Relaxed structures from a DFT study of perovskite SrZrO3; (001) film at +3% biaxial strain

They can include metastable forms, forms that only their symmetry keeps from distorting, and reference structures, such as a clean host or a free molecule. Many lattices were held, and may come from another functional. Learned potentials proposed many of the starting structures, and made any amorphous part.

A crystal, started in the perovskite structure (SrZrO3), loosely relaxed in PBEsol while clamped as a (001) film:
{"group": "P2_1/m", "cell": {"a": 5.789, "b": 8.424, "c": 5.856, "beta": 92.67}, "sites": [["O", "2e", 0.0682, 0.75, 0.5288], ["O", "2e", 0.4301, 0.75, 0.0086], ["O", "4f", 0.2122, 0.0444, 0.7872], ["O", "4f", 0.2867, 0.0313, 0.2866], ["Sr", "2e", 0.0096, 0.25, 0.0296], ["Sr", "2e", 0.4946, 0.25, 0.532], ["Zr", "2b", 0.5, 0, 0], ["Zr", "2c", 0, 0, 0.5]]}

A crystal, started in the perovskite structure (SrZrO3), loosely relaxed in PBEsol while clamped as a (001) film:
{"group": "Cm", "cell": {"a": 8.424, "b": 8.02, "c": 5.957, "beta": 135.0}, "sites": [["O", "2a", 0.0845, 0, 0.5696], ["O", "2a", 0.4138, 0, 0.3998], ["O", "4b", 0.247, 0.2943, 0.9973], ["O", "4b", 0.2513, 0.2946, 0.5015], ["Sr", "2a", 0.0089, 0.5, 0.022], ["Sr", "2a", 0.4893, 0.5, 0.0027], ["Zr", "4b", 0.4991, 0.25, 0.505]]}

A crystal, started in the perovskite structure (SrZrO3), relaxed in PBEsol while clamped as a (001) film:
{"group": "Pnma", "cell": {"a": 5.957, "b": 8.029, "c": 5.957}, "sites": [["O", "4c", 0.0199, 0.25, 0.4173], ["O", "8d", 0.2247, 0.0421, 0.7745], ["Sr", "4c", 0.0285, 0.75, 0.0074], ["Zr", "4b", 0, 0, 0.5]]}

A crystal, started in the perovskite structure (SrZrO3), relaxed in r2SCAN+rVV10 while clamped as a (001) film:
{"group": "Pnma", "cell": {"a": 5.972, "b": 8.05, "c": 5.972}, "sites": [["O", "4c", 0.0181, 0.25, 0.4191], ["O", "8d", 0.2256, 0.041, 0.7739], ["Sr", "4c", 0.0261, 0.75, 0.0064], ["Zr", "4b", 0, 0, 0.5]]}

A crystal, started in the perovskite structure (SrZrO3), relaxed in LDA while clamped as a (001) film:
{"group": "Pnma", "cell": {"a": 5.907, "b": 7.955, "c": 5.907}, "sites": [["O", "4c", 0.0222, 0.25, 0.4139], ["O", "8d", 0.2231, 0.0437, 0.7761], ["Sr", "4c", 0.0309, 0.75, 0.0079], ["Zr", "4b", 0, 0, 0.5]]}
